Relaxed structures from a DFT study of an O vacancy in amorphous In-Ga oxide (In:Ga = 3:1)

They can include metastable forms and reference structures, such as a clean host or a free molecule. Learned potentials proposed many of the starting structures, and made any amorphous part.

A periodic cell (Ga18In54O107), relaxed in r2SCAN:
179
Lattice="13.2629 0 0 0 13.2629 0 0 0 13.2629" pbc="T T T"
Ga 2.236 3.404 0.024
O 8.583 6.02 0
O 4.362 10.049 0.201
O 1.47 1.345 0.252
O 5.22 7.505 0.423
Ga 7.33 1.533 0.467
O 10.6 8.772 0.505
O 9.083 1.058 0.733
In 10.399 2.662 0.893
O 0.722 4.31 0.877
O 4.061 12.728 0.856
In 7.317 4.804 1.045
O 7.699 9.082 1.018
O 0.881 9.398 1.042
O 12.292 11.801 1.058
In 2.595 10.793 1.156
O 9.455 11.357 1.173
In 12.105 5.225 1.37
In 4.02 6.134 1.468
O 2.064 6.902 1.526
In 9.1 7.563 1.51
In 5.625 9.217 1.698
O 6.371 11.452 1.723
O 2.883 2.966 1.809
O 5.456 4.673 1.801
In 11.154 10.208 1.992
O 6.507 1.498 2.135
O 8.741 3.598 2.122
O 11.659 3.381 2.285
O 10.594 6.306 2.254
O 1.54 12.198 2.346
In 1.78 1.227 2.403
In 5.308 13.055 2.642
In 0.592 7.906 2.676
In 8.124 10.757 2.724
In 1.472 4.606 2.776
O 7.829 6.311 2.752
In 4.634 3.203 3.027
O 3.519 10.216 3.041
Ga 13.015 12.27 2.97
O 4.68 7.649 3.092
O 9.596 9.222 3.118
O 13.127 0.823 3.184
O 13.197 5.982 3.328
O 3.5 0.522 3.508
O 3.345 5.104 3.504
O 12.419 9.211 3.466
O 11.293 11.79 3.494
In 8.11 2.148 3.59
In 9.52 5.149 3.579
O 6.689 9.359 3.642
O 10.068 1.42 3.864
In 12.086 2.404 4.13
O 0.929 3.113 4.088
In 6.535 7.184 4.06
In 2.76 11.893 4.138
Ga 3.517 8.648 4.172
O 8.45 12.16 4.287
Ga 10.124 12.898 4.333
O 1.687 8.499 4.351
O 5.473 11.969 4.47
O 0.541 11.526 4.729
O 11.056 4.21 4.811
In 10.727 8.741 4.799
O 6.747 1.372 4.896
O 8.333 3.906 4.923
O 5.794 5.372 4.99
O 9.951 6.769 5.112
Ga 5.933 10.284 5.061
Ga 3.945 5.356 5.218
Ga 0.267 9.642 5.175
In 12.264 5.785 5.452
O 4.426 9.399 5.626
In 4.798 1.983 5.658
O 3.491 7.041 5.776
O 12.706 7.765 5.769
In 6.869 12.847 5.912
O 6.9 7.715 6.036
O 10.978 13.186 6.008
O 2.735 1.535 6.097
In 1.447 3.186 6.113
Ga 6.977 4.499 6.08
O 11.899 10.18 6.066
O 2.87 11.853 6.139
O 12.606 2.467 6.309
O 3.532 4.032 6.412
O 0.892 5.288 6.528
In 1.485 7.387 6.487
O 9.463 9.291 6.478
In 12.669 12.09 6.546
In 9.934 4.006 6.583
O 6.913 10.736 6.555
In 8.768 7.216 6.817
O 1.347 9.466 6.793
O 5.195 0.36 6.988
Ga 2.578 0.099 7.115
O 6.198 3.209 7.148
In 5.079 7.797 7.065
O 8.223 5.159 7.312
Ga 8.616 10.776 7.288
O 8.523 12.676 7.271
Ga 9.898 0.592 7.363
O 11.237 5.41 7.361
O 9.218 2.31 7.517
In 3.017 10.397 7.581
O 0.691 0.114 7.7
O 5.311 5.994 8.04
In 11.307 9.393 7.967
In 12.776 1.93 8.283
O 1.311 3.137 8.318
In 4.547 4.006 8.316
O 4.597 9.349 8.37
Ga 1.3 5.12 8.528
O 1.94 6.932 8.475
O 9.956 7.566 8.519
O 12.45 11.223 8.585
O 3.071 12.422 8.654
O 11.036 0.576 8.813
In 7.637 3.005 8.828
O 9.703 10.615 8.814
Ga 11.565 6.341 8.942
O 12.488 8 8.957
In 4.995 0.083 9.051
O 7.122 8.43 9.143
O 4.171 2.068 9.191
O 6.427 11.698 9.281
O 12.997 5.183 9.459
Ga 6.029 9.904 9.454
In 0.961 12.207 9.548
O 1.909 10.231 9.57
O 2.946 4.654 9.68
O 6.765 1.284 9.808
In 6.223 6.206 9.867
Ga 8.745 7.908 9.882
In 1.105 8.234 9.911
O 6.09 4.044 9.956
In 10.953 11.891 10.023
In 2.412 2.587 10.151
O 12.371 2.403 10.268
O 9.116 3.343 10.353
O 8.168 6.216 10.361
O 1.704 0.678 10.67
In 10.445 1.819 10.659
In 7.547 12.807 10.731
O 11.044 6.183 10.794
O 4.617 6.717 11.029
O 5.215 9.625 11.075
In 3.287 10.585 11.142
O 12.798 12.512 11.093
O 9.541 13.238 11.057
Ga 3.092 5.687 11.242
O 4.373 12.422 11.209
O 1.383 6.442 11.27
O 9.531 8.687 11.276
In 5.694 2.472 11.384
In 12.91 4.945 11.554
In 9.402 5.051 11.604
O 13.159 9.012 11.615
O 1.119 3.379 11.695
O 2.753 8.615 11.784
In 0.067 1.343 11.911
O 3.702 2.317 12.042
In 11.367 7.954 11.982
O 10.83 11.039 12.011
O 7.437 11.187 11.999
Ga 4.577 8.247 12.148
O 6.461 0.543 12.436
In 3.026 0.299 12.461
O 1.9 11.528 12.495
In 13.081 10.919 12.573
O 11.389 1.319 12.699
O 11.045 4.179 12.751
In 8.95 10.026 12.774
O 7.087 3.18 12.876
O 3.294 4.977 12.932
In 1.24 7.72 12.995
In 5.657 11.769 12.961
O 12.631 6.597 13.087
In 10.419 12.78 13.241

A periodic cell (Ga18In54O107), relaxed in HSE06:
179
Lattice="13.2629 0 0 0 13.2629 0 0 0 13.2629" pbc="T T T"
Ga 2.193 3.411 0.043
O 8.556 5.979 0.009
O 1.486 1.345 0.216
O 4.359 10.052 0.21
O 5.196 7.509 0.416
Ga 7.35 1.493 0.496
O 10.591 8.768 0.503
O 9.12 1.063 0.708
O 4.059 12.74 0.837
In 10.412 2.668 0.88
O 0.71 4.308 0.903
O 7.71 9.06 0.993
O 12.279 11.783 1.033
In 7.315 4.772 1.082
O 0.897 9.369 1.057
In 2.587 10.773 1.152
O 9.453 11.354 1.152
In 12.106 5.233 1.388
In 4.017 6.133 1.461
O 2.07 6.891 1.519
In 9.09 7.548 1.492
In 5.656 9.208 1.666
O 6.369 11.428 1.703
O 2.852 2.951 1.828
O 5.442 4.672 1.812
In 11.153 10.205 1.981
O 8.741 3.585 2.14
O 6.566 1.414 2.167
O 10.564 6.283 2.229
In 1.812 1.163 2.336
O 11.646 3.386 2.283
O 1.513 12.173 2.326
In 5.295 13.024 2.625
In 0.611 7.91 2.687
In 8.129 10.77 2.709
In 1.462 4.608 2.796
O 7.832 6.318 2.77
O 3.511 10.257 3.04
Ga 13.01 12.292 2.972
In 4.596 3.227 3.057
O 4.687 7.665 3.081
O 9.602 9.246 3.107
O 13.178 0.847 3.187
O 13.19 6.001 3.296
O 3.479 0.463 3.476
O 3.332 5.109 3.518
O 12.416 9.205 3.464
O 11.301 11.809 3.467
In 8.127 2.149 3.612
In 9.527 5.16 3.59
O 6.701 9.361 3.617
O 10.087 1.429 3.888
In 12.101 2.426 4.132
In 6.527 7.195 4.058
Ga 3.536 8.688 4.144
In 2.703 11.884 4.138
O 0.867 3.215 4.16
O 1.717 8.521 4.329
O 8.473 12.163 4.261
Ga 10.137 12.904 4.33
O 5.538 11.98 4.448
O 0.531 11.517 4.737
O 11.063 4.234 4.83
In 10.729 8.771 4.783
O 8.348 3.927 4.923
O 6.801 1.42 4.962
O 5.795 5.391 5.007
Ga 5.959 10.291 5.042
O 9.995 6.805 5.11
Ga 3.947 5.359 5.233
Ga 0.286 9.611 5.184
In 12.283 5.79 5.472
O 4.468 9.383 5.594
In 4.814 1.991 5.666
O 3.498 7.032 5.818
O 12.792 7.745 5.752
In 6.883 12.859 5.893
O 6.915 7.716 6.027
O 10.977 13.157 6.014
O 2.74 1.542 6.09
In 1.446 3.185 6.146
Ga 6.992 4.514 6.079
O 11.922 10.145 6.078
O 2.891 11.853 6.127
O 12.601 2.445 6.323
O 3.543 4.032 6.423
In 1.516 7.379 6.521
O 9.48 9.31 6.469
O 6.939 10.751 6.531
In 12.661 12.069 6.547
In 9.934 4.032 6.594
O 0.896 5.286 6.569
In 8.789 7.24 6.794
O 1.39 9.459 6.785
O 5.216 0.367 6.973
Ga 2.577 0.099 7.097
In 5.103 7.796 7.06
O 6.221 3.245 7.175
O 8.528 12.695 7.249
O 8.245 5.205 7.276
Ga 8.63 10.798 7.269
Ga 9.9 0.61 7.351
O 11.24 5.428 7.371
O 9.232 2.335 7.534
In 3.024 10.411 7.585
O 0.693 0.094 7.687
In 11.293 9.405 7.979
O 5.305 6.008 8.073
In 12.777 1.907 8.28
O 1.285 3.135 8.338
In 4.546 4.012 8.32
O 4.612 9.365 8.331
O 1.903 6.935 8.514
O 9.935 7.583 8.52
Ga 1.273 5.118 8.551
O 12.445 11.229 8.578
O 3.076 12.424 8.635
O 11.029 0.576 8.803
In 7.624 2.976 8.844
O 9.713 10.641 8.795
In 4.991 0.101 9.024
Ga 11.551 6.357 8.955
O 12.466 8.019 8.974
O 4.121 2.061 9.098
O 7.112 8.449 9.171
O 6.403 11.712 9.297
O 12.975 5.197 9.49
Ga 6.013 9.913 9.459
In 0.963 12.206 9.531
O 1.903 10.237 9.579
O 2.934 4.647 9.683
O 6.734 1.282 9.831
In 6.208 6.184 9.893
Ga 8.728 7.905 9.89
In 1.083 8.242 9.928
O 6.081 4.022 9.974
In 10.949 11.91 10.009
In 2.424 2.581 10.147
O 12.362 2.371 10.254
O 9.094 3.327 10.374
O 8.145 6.219 10.379
O 1.7 0.677 10.657
In 10.441 1.82 10.657
In 7.532 12.8 10.741
O 11.015 6.197 10.8
O 4.604 6.693 11.047
O 9.524 13.248 11.027
O 5.169 9.611 11.058
O 12.807 12.5 11.07
In 3.265 10.579 11.159
O 4.357 12.4 11.218
Ga 3.075 5.667 11.251
O 1.378 6.441 11.289
O 9.526 8.685 11.28
In 5.724 2.468 11.428
In 12.903 4.952 11.568
In 9.392 5.053 11.605
O 13.142 9.01 11.633
O 1.109 3.377 11.696
O 2.732 8.614 11.797
In 0.07 1.34 11.885
O 3.73 2.289 11.988
In 11.356 7.951 11.99
O 10.817 11.06 11.987
O 7.418 11.172 11.991
Ga 4.552 8.236 12.137
In 3.036 0.296 12.434
O 6.482 0.523 12.45
In 13.071 10.928 12.548
O 1.886 11.516 12.506
O 11.405 1.306 12.685
O 11.037 4.17 12.734
In 8.946 10.03 12.763
O 7.073 3.146 12.929
O 3.281 4.948 12.937
In 1.23 7.711 13.007
In 5.644 11.763 12.955
O 12.62 6.583 13.082
In 10.431 12.775 13.232
